Relaxed structures from a DFT study of Cu on Ge's site at the 90° Shockley partial in Ge (Fd-3m)

They can include metastable forms and reference structures, such as a clean host or a free molecule. Learned potentials proposed many of the starting structures, and made any amorphous part.

The defect in the dipole's cell (CuGe575, charge -2, net moment 1 μB), relaxed in r2SCAN:
576
Lattice="19.6782 -19.7375 0.0104 21.9969 19.7375 -0.0297 0 0 16.0607" pbc="T T T"
Ge 20.494 -16.856 0.013
Ge 22.776 -16.016 0.013
Ge 15.714 -13.592 0.008
Ge 22.691 -13.557 0.009
Ge 18.033 -12.75 0.012
Ge 24.97 -12.686 0.007
Ge 11.003 -10.312 0.016
Ge 18.015 -10.28 0.009
Ge 24.952 -10.242 0.004
Ge 20.338 -9.453 0.008
Ge 20.38 -6.989 0.008
Ge 27.288 -6.973 -0.005
Ge 15.731 -6.164 0.002
Ge 22.707 -6.16 0.003
Ge 29.595 -6.159 0.015
Ge 8.612 -6.144 0.008
Ge 36.332 -3.822 -0.008
Ge 15.838 -3.693 0.003
Ge 22.826 -3.697 0.004
Ge 29.669 -3.707 0.021
Ge 3.826 -2.874 0.019
Ge 18.213 -2.882 0.002
Ge 25.161 -2.867 -0.007
Ge 18.531 -0.428 0.009
Ge 1.122 0.414 0.03
Ge 20.868 0.414 -0.011
Ge 7.668 2.92 -0.006
Ge 21.155 2.867 0.001
Ge 14.355 3.019 0.016
Ge 30.593 3.604 0.02
Ge 23.501 3.699 0
Ge 37.779 3.674 -0.011
Ge 16.659 3.763 0.003
Ge 30.628 6.094 0.024
Ge 16.719 6.199 0.005
Ge 23.609 6.162 -0.002
Ge 32.981 6.918 -0.012
Ge 19.026 7.001 -0.002
Ge 25.95 6.975 0.001
Ge 19.047 9.448 0
Ge 25.981 9.445 -0.003
Ge 12.157 9.464 -0.016
Ge 14.457 10.261 0.02
Ge 21.35 10.279 -0.008
Ge 28.313 10.264 0.008
Ge 14.431 12.694 0.049
Ge 21.314 12.736 -0.011
Ge 28.287 12.742 -0.007
Ge 16.727 13.49 -0.01
Ge 23.618 13.565 -0.013
Ge 23.521 16.025 -0.015
Ge 18.895 16.83 -0.019
Ge 31.96 -2.857 0.138
Ge 3.489 -0.411 0.081
Ge 7.947 0.452 0.07
Ge 13.924 0.64 0.274
Ge 32.587 -0.473 0.629
Ge 11.603 0.649 1.304
Ge 34.817 -0.636 1.77
Ge 11.038 3.002 1.841
Ge 12.197 -6.085 1.943
Ge 12.236 -3.579 1.873
Ge 24.356 0.406 1.938
Ge 8.713 7.075 1.936
Ge 17.024 -16.864 2.013
Ge 19.321 -16.021 2.02
Ge 19.224 -13.562 2.016
Ge 26.121 -13.522 1.999
Ge 14.49 -12.81 2.016
Ge 21.527 -12.733 2.014
Ge 14.496 -10.31 2.009
Ge 21.501 -10.274 2.011
Ge 28.379 -10.239 1.981
Ge 16.835 -9.47 2.019
Ge 30.692 -9.481 2
Ge 9.835 -9.441 2.024
Ge 23.805 -9.435 2.012
Ge 30.692 -7.061 2.005
Ge 16.877 -6.988 2.021
Ge 23.843 -6.983 2.011
Ge 9.844 -6.93 2.011
Ge 19.223 -6.172 2.017
Ge 26.153 -6.159 2.003
Ge 5.032 -3.684 2.032
Ge 19.337 -3.704 2.021
Ge 26.259 -3.705 2.004
Ge 35.235 -3.025 2.016
Ge 21.689 -2.875 2.008
Ge 28.572 -2.897 2.033
Ge 7.355 -2.825 2.043
Ge 14.681 -2.818 1.988
Ge 21.981 -0.42 1.992
Ge 28.85 -0.436 1.965
Ge 17.497 0.421 2.038
Ge 39.35 0.409 1.973
Ge 4.258 2.89 2.013
Ge 17.719 2.878 2.014
Ge 24.654 2.861 2.001
Ge 34.144 3.502 1.988
Ge 27.041 3.649 1.998
Ge 20.042 3.701 2.01
Ge 6.503 3.773 1.979
Ge 13.268 3.899 1.997
Ge 34.147 6.029 1.989
Ge 27.123 6.131 2.002
Ge 20.146 6.158 2.006
Ge 13.296 6.304 2.009
Ge 29.482 6.935 2.042
Ge 15.606 7.035 2.012
Ge 22.465 6.993 2.004
Ge 29.499 9.435 2.019
Ge 15.61 9.462 2.022
Ge 22.499 9.455 2.002
Ge 17.906 10.27 2.01
Ge 24.82 10.282 2.001
Ge 17.869 12.71 2.009
Ge 24.794 12.749 1.998
Ge 20.152 13.554 1.998
Ge 27.114 13.585 2.001
Ge 20.051 16.005 1.989
Ge 22.328 16.847 1.99
Ge 22.005 19.308 1.996
Ge 32.975 -6.251 2.089
Ge 32.953 -3.821 2.134
Ge 15.182 -0.387 2.083
Ge 4.666 0.438 2.086
Ge 31.677 2.752 2.094
Ge 7.081 -0.353 2.196
Ge 31.16 0.323 2.423
Ge 11.743 -0.357 3.608
Ge 35.791 0.348 3.84
Ge 11.132 -2.765 3.909
Ge 38.19 -0.439 3.945
Ge 27.686 0.382 3.939
Ge 9.882 3.859 3.861
Ge 9.869 6.282 3.92
Ge 20.501 -16.851 4.028
Ge 22.781 -16.009 4.03
Ge 15.719 -13.59 4.019
Ge 22.684 -13.558 4.023
Ge 18.039 -12.754 4.023
Ge 24.972 -12.724 4.017
Ge 11.003 -10.31 4.026
Ge 18.019 -10.286 4.021
Ge 24.939 -10.28 4.015
Ge 20.341 -9.46 4.02
Ge 27.232 -9.458 3.998
Ge 13.331 -9.435 4.009
Ge 20.381 -6.998 4.019
Ge 27.242 -7.03 4.009
Ge 13.352 -6.929 3.985
Ge 29.551 -6.293 4.011
Ge 22.702 -6.163 4.017
Ge 8.682 -6.056 4.03
Ge 15.714 -6.134 4.027
Ge 29.582 -3.886 4.023
Ge 36.34 -3.784 4.043
Ge 15.794 -3.651 4.034
Ge 22.814 -3.706 4.013
Ge 8.671 -3.533 4.022
Ge 3.797 -2.881 4.028
Ge 18.19 -2.866 4.03
Ge 25.138 -2.879 4.007
Ge 3.469 -0.418 4.033
Ge 25.369 -0.421 3.987
Ge 1.14 0.424 4.007
Ge 20.879 0.412 4.033
Ge 28.166 2.817 4.037
Ge 35.475 2.817 3.973
Ge 14.292 2.908 3.981
Ge 21.163 2.867 4.016
Ge 7.616 3.019 4.014
Ge 16.605 3.708 4.016
Ge 23.509 3.698 4.006
Ge 37.797 3.678 3.987
Ge 16.697 6.162 4.017
Ge 23.618 6.166 4.007
Ge 32.993 6.916 4.007
Ge 19.009 6.976 4.012
Ge 25.962 6.985 4.003
Ge 12.158 7.077 4.013
Ge 19.039 9.426 4.011
Ge 12.153 9.496 4.019
Ge 25.998 9.464 4.004
Ge 14.466 10.252 4.035
Ge 21.339 10.269 4.01
Ge 28.335 10.307 4.014
Ge 21.306 12.726 4.005
Ge 28.334 12.8 4.005
Ge 16.725 13.514 4.026
Ge 23.607 13.556 4.003
Ge 23.502 16.013 3.997
Ge 18.903 16.844 3.999
Ge 18.506 -0.413 4.086
Ge 14.038 0.445 4.063
Ge 30.609 3.577 4.138
Ge 30.635 6.082 4.08
Ge 14.447 12.676 4.063
Ge 31.812 -2.988 4.174
Ge 8.048 0.631 4.299
Ge 31.233 -0.641 4.732
Ge 10.359 0.643 5.34
Ge 28.922 -0.633 5.77
Ge 39.357 0.408 5.949
Ge 10.918 2.985 5.869
Ge 17.007 -16.867 6.033
Ge 19.31 -16.03 6.037
Ge 19.216 -13.57 6.035
Ge 26.118 -13.507 6.039
Ge 14.545 -12.749 6.028
Ge 21.521 -12.743 6.033
Ge 14.523 -10.269 6.015
Ge 21.49 -10.285 6.031
Ge 28.385 -10.253 6.001
Ge 16.857 -9.45 6.027
Ge 23.794 -9.455 6.023
Ge 30.685 -9.455 6.036
Ge 9.836 -9.447 6.037
Ge 16.892 -6.98 6.023
Ge 23.821 -7.007 6.026
Ge 30.683 -7.033 6.043
Ge 9.844 -6.94 6.033
Ge 19.235 -6.168 6.026
Ge 26.126 -6.199 6.018
Ge 12.193 -6.093 6.01
Ge 26.192 -3.763 6.022
Ge 5.012 -3.702 6.026
Ge 19.35 -3.706 6.025
Ge 12.223 -3.589 5.984
Ge 28.494 -3.014 6.008
Ge 21.699 -2.874 6.024
Ge 35.176 -2.926 6.024
Ge 7.317 -2.82 6.018
Ge 34.905 -0.454 5.952
Ge 21.992 -0.422 6.034
Ge 24.325 0.423 6.014
Ge 4.261 2.901 6.028
Ge 17.703 2.87 6.028
Ge 24.635 2.877 6.022
Ge 13.23 3.745 5.997
Ge 20.035 3.691 6.02
Ge 27.007 3.689 6.02
Ge 34.309 3.656 6.024
Ge 6.512 3.795 6.043
Ge 34.222 6.134 6.014
Ge 13.264 6.191 6.005
Ge 20.142 6.152 6.019
Ge 27.106 6.159 6.02
Ge 15.573 6.989 6.024
Ge 22.464 6.983 6.015
Ge 29.459 6.972 6.049
Ge 8.728 7.051 5.956
Ge 15.594 9.428 6.037
Ge 22.497 9.445 6.014
Ge 29.491 9.459 6.027
Ge 17.898 10.239 6.018
Ge 24.817 10.27 6.012
Ge 17.874 12.68 6.015
Ge 24.788 12.737 6.008
Ge 20.15 13.554 6.011
Ge 27.104 13.571 6.009
Ge 20.061 16.012 6.007
Ge 22.341 16.852 6.008
Ge 22.041 19.32 5.986
Ge 32.984 -6.264 6.082
Ge 32.956 -3.843 6.133
Ge 14.637 -2.817 6.068
Ge 6.8 -0.382 6.127
Ge 4.495 0.434 6.067
Ge 17.326 0.425 6.098
Ge 31.983 2.798 6.134
Ge 14.899 -0.349 6.203
Ge 32.626 0.383 6.429
Ge 10.226 -0.388 7.618
Ge 10.852 -2.801 7.915
Ge 27.938 0.351 7.862
Ge 36.035 0.372 7.936
Ge 9.885 3.844 7.912
Ge 20.493 -16.855 8.049
Ge 22.775 -16.017 8.046
Ge 15.725 -13.573 8.045
Ge 22.689 -13.558 8.042
Ge 18.043 -12.742 8.046
Ge 24.968 -12.69 8.039
Ge 11.005 -10.303 8.048
Ge 18.018 -10.273 8.042
Ge 24.947 -10.247 8.035
Ge 13.342 -9.459 8.027
Ge 20.34 -9.451 8.04
Ge 27.249 -9.426 8.009
Ge 13.378 -6.969 8.002
Ge 20.378 -6.988 8.04
Ge 27.276 -6.986 8.026
Ge 15.733 -6.161 8.034
Ge 22.703 -6.161 8.036
Ge 29.584 -6.183 8.048
Ge 8.612 -6.143 8.039
Ge 36.33 -3.803 8.004
Ge 8.528 -3.666 8.027
Ge 15.839 -3.691 8.035
Ge 22.815 -3.699 8.037
Ge 18.214 -2.881 8.035
Ge 25.147 -2.872 8.029
Ge 18.532 -0.428 8.042
Ge 25.521 -0.425 7.962
Ge 38.34 -0.438 7.988
Ge 20.869 0.414 8.025
Ge 28.204 2.82 7.988
Ge 35.51 2.811 8.04
Ge 7.667 2.921 8.025
Ge 21.153 2.867 8.031
Ge 14.354 3.018 8.046
Ge 23.498 3.7 8.03
Ge 37.814 3.697 8.029
Ge 16.657 3.763 8.033
Ge 30.639 6.096 8.038
Ge 16.718 6.2 8.035
Ge 23.607 6.163 8.027
Ge 9.862 6.267 7.966
Ge 32.994 6.927 8.023
Ge 12.161 7.041 8.008
Ge 19.026 6.998 8.027
Ge 25.947 6.979 8.029
Ge 19.049 9.444 8.028
Ge 25.979 9.448 8.025
Ge 12.158 9.463 8.017
Ge 14.462 10.25 8.047
Ge 21.35 10.28 8.022
Ge 28.31 10.272 8.035
Ge 21.315 12.737 8.019
Ge 28.286 12.748 8.022
Ge 16.726 13.5 8.01
Ge 23.619 13.566 8.018
Ge 23.523 16.026 8.017
Ge 18.899 16.832 8.011
Ge 29.622 -3.736 8.055
Ge 3.828 -2.872 8.051
Ge 3.492 -0.409 8.115
Ge 1.125 0.416 8.067
Ge 7.947 0.452 8.101
Ge 30.617 3.597 8.065
Ge 14.439 12.68 8.077
Ge 31.938 -2.987 8.181
Ge 13.924 0.639 8.305
Ge 32.503 -0.642 8.694
Ge 11.603 0.649 9.335
Ge 34.798 -0.641 9.772
Ge 12.236 -3.579 9.904
Ge 11.038 3.001 9.871
Ge 26.121 -13.522 10.03
Ge 21.527 -12.733 10.048
Ge 14.497 -10.308 10.043
Ge 21.501 -10.274 10.044
Ge 28.378 -10.241 10.014
Ge 30.69 -9.484 10.033
Ge 23.805 -9.435 10.045
Ge 30.689 -7.064 10.043
Ge 23.842 -6.983 10.043
Ge 9.844 -6.93 10.042
Ge 26.153 -6.16 10.035
Ge 12.198 -6.084 9.975
Ge 26.256 -3.706 10.038
Ge 35.23 -3.035 10.03
Ge 21.689 -2.875 10.045
Ge 14.682 -2.817 10.02
Ge 21.986 -0.421 10.029
Ge 28.819 -0.437 9.989
Ge 24.363 0.406 9.985
Ge 39.351 0.409 10.029
Ge 4.258 2.889 10.046
Ge 17.718 2.879 10.045
Ge 24.657 2.862 10.024
Ge 34.154 3.508 10.042
Ge 20.041 3.701 10.041
Ge 27.044 3.651 10.02
Ge 6.503 3.772 10.011
Ge 13.268 3.898 10.027
Ge 34.148 6.035 10.03
Ge 27.123 6.133 10.022
Ge 20.146 6.157 10.036
Ge 13.295 6.303 10.04
Ge 15.606 7.034 10.044
Ge 22.465 6.992 10.034
Ge 8.713 7.074 9.968
Ge 29.5 9.436 10.037
Ge 22.498 9.455 10.033
Ge 17.907 10.268 10.033
Ge 24.819 10.282 10.031
Ge 17.87 12.708 10.029
Ge 24.794 12.748 10.029
Ge 20.152 13.553 10.027
Ge 27.114 13.585 10.032
Ge 20.052 16.004 10.02
Ge 22.329 16.847 10.021
Ge 22.006 19.308 10.035
Ge 17.025 -16.864 10.061
Ge 19.321 -16.021 10.058
Ge 19.223 -13.562 10.052
Ge 14.492 -12.807 10.053
Ge 16.835 -9.469 10.052
Ge 9.836 -9.441 10.057
Ge 16.877 -6.988 10.054
Ge 32.983 -6.289 10.121
Ge 19.223 -6.172 10.051
Ge 5.032 -3.684 10.064
Ge 19.337 -3.703 10.054
Ge 28.57 -2.898 10.075
Ge 7.355 -2.825 10.074
Ge 15.182 -0.386 10.114
Ge 4.669 0.438 10.12
Ge 17.497 0.422 10.07
Ge 31.682 2.776 10.142
Ge 29.481 6.936 10.061
Ge 15.61 9.461 10.055
Ge 32.968 -3.872 10.187
Ge 7.083 -0.353 10.227
Ge 31.113 0.361 10.401
Ge 11.742 -0.358 11.639
Ge 11.132 -2.766 11.94
Ge 35.699 0.29 11.928
Ge 9.882 3.857 11.893
Ge 24.975 -12.719 12.048
Ge 24.945 -10.273 12.047
Ge 13.328 -9.438 12.042
Ge 27.239 -9.446 12.03
Ge 27.257 -7.013 12.041
Ge 13.351 -6.931 12.017
Ge 29.567 -6.261 12.047
Ge 22.821 -3.705 12.047
Ge 25.148 -2.877 12.044
Ge 25.405 -0.422 12.027
Ge 38.142 -0.448 11.976
Ge 1.143 0.424 12.041
Ge 27.735 0.384 12.006
Ge 35.437 2.771 12.041
Ge 14.292 2.908 12.011
Ge 21.167 2.868 12.045
Ge 7.617 3.019 12.045
Ge 16.605 3.709 12.048
Ge 23.514 3.697 12.035
Ge 37.764 3.654 12.026
Ge 16.697 6.163 12.05
Ge 23.621 6.165 12.036
Ge 9.869 6.281 11.952
Ge 32.983 6.908 12.048
Ge 19.009 6.979 12.042
Ge 25.965 6.981 12.032
Ge 12.157 7.075 12.044
Ge 19.037 9.429 12.04
Ge 25.999 9.461 12.033
Ge 21.339 10.268 12.04
Ge 28.338 10.298 12.041
Ge 21.305 12.725 12.036
Ge 28.335 12.794 12.033
Ge 16.726 13.501 12.044
Ge 23.607 13.554 12.034
Ge 23.501 16.011 12.029
Ge 18.903 16.842 12.027
Ge 20.503 -16.851 12.063
Ge 22.783 -16.007 12.063
Ge 15.704 -13.61 12.058
Ge 22.687 -13.555 12.055
Ge 18.027 -12.764 12.057
Ge 11.002 -10.317 12.059
Ge 18.014 -10.294 12.055
Ge 20.337 -9.464 12.052
Ge 20.382 -7 12.052
Ge 22.704 -6.163 12.05
Ge 8.681 -6.058 12.061
Ge 15.713 -6.135 12.059
Ge 29.625 -3.844 12.064
Ge 36.347 -3.804 12.058
Ge 15.793 -3.652 12.066
Ge 8.67 -3.535 12.053
Ge 3.797 -2.884 12.06
Ge 18.19 -2.866 12.062
Ge 3.471 -0.42 12.065
Ge 18.508 -0.412 12.118
Ge 14.037 0.445 12.093
Ge 20.883 0.412 12.068
Ge 28.166 2.831 12.058
Ge 30.624 6.088 12.094
Ge 12.151 9.494 12.051
Ge 14.465 10.248 12.071
Ge 14.447 12.669 12.107
Ge 31.861 -2.93 12.185
Ge 30.588 3.594 12.193
Ge 8.049 0.63 12.33
Ge 31.494 -0.505 12.702
Ge 10.36 0.642 13.372
Ge 29.083 -0.581 13.805
Ge 10.919 2.984 13.9
Ge 14.51 -10.293 14.045
Ge 28.385 -10.252 14.031
Ge 26.143 -6.178 14.049
Ge 12.191 -6.095 14.041
Ge 12.222 -3.591 14.015
Ge 28.541 -2.954 14.043
Ge 7.316 -2.822 14.048
Ge 34.721 -0.579 14.005
Ge 24.345 0.42 14.047
Ge 39.339 0.395 13.971
Ge 13.23 3.744 14.028
Ge 20.038 3.693 14.05
Ge 34.184 6.062 14.048
Ge 13.264 6.19 14.036
Ge 20.143 6.155 14.049
Ge 22.467 6.981 14.046
Ge 8.728 7.052 13.987
Ge 22.498 9.444 14.045
Ge 17.897 10.241 14.049
Ge 24.82 10.266 14.043
Ge 17.871 12.681 14.045
Ge 24.788 12.734 14.038
Ge 20.149 13.551 14.042
Ge 27.105 13.565 14.04
Ge 20.056 16.007 14.038
Ge 22.336 16.85 14.037
Ge 22.03 19.317 14.011
Ge 16.996 -16.879 14.063
Ge 19.3 -16.036 14.066
Ge 19.213 -13.574 14.066
Ge 26.119 -13.507 14.07
Ge 14.508 -12.783 14.061
Ge 21.519 -12.742 14.064
Ge 21.494 -10.283 14.062
Ge 9.834 -9.45 14.068
Ge 16.845 -9.462 14.058
Ge 30.683 -9.453 14.066
Ge 23.799 -9.448 14.054
Ge 16.889 -6.988 14.054
Ge 23.835 -6.997 14.056
Ge 30.684 -7.032 14.075
Ge 9.843 -6.943 14.064
Ge 19.232 -6.171 14.057
Ge 32.975 -6.247 14.116
Ge 5.013 -3.707 14.056
Ge 19.352 -3.708 14.055
Ge 26.235 -3.737 14.052
Ge 35.211 -2.977 14.053
Ge 21.702 -2.874 14.055
Ge 14.635 -2.818 14.099
Ge 22.006 -0.422 14.065
Ge 4.497 0.433 14.097
Ge 17.325 0.426 14.127
Ge 4.264 2.901 14.058
Ge 17.705 2.871 14.059
Ge 24.639 2.875 14.052
Ge 34.174 3.552 14.06
Ge 27.008 3.686 14.053
Ge 6.514 3.796 14.073
Ge 27.108 6.156 14.051
Ge 15.572 6.99 14.058
Ge 29.461 6.966 14.082
Ge 15.592 9.43 14.074
Ge 29.491 9.452 14.058
Ge 32.957 -3.823 14.168
Ge 6.801 -0.383 14.158
Ge 14.897 -0.348 14.233
Ge 31.811 2.611 14.161
Cu 32.641 0.431 14.495
Ge 10.226 -0.389 15.649
Ge 10.851 -2.802 15.945
Ge 35.981 0.324 15.919
Ge 27.988 0.355 15.883
Ge 9.885 3.845 15.942
Ge 27.254 -9.416 16.039
Ge 13.377 -6.974 16.031
Ge 25.557 -0.423 15.993
Ge 38.308 -0.445 16.002
Ge 28.197 2.828 16.032
Ge 35.472 2.767 16.04
Ge 9.862 6.267 15.995
Ge 12.161 7.042 16.038
Ge 13.338 -9.465 16.054
Ge 8.527 -3.667 16.057
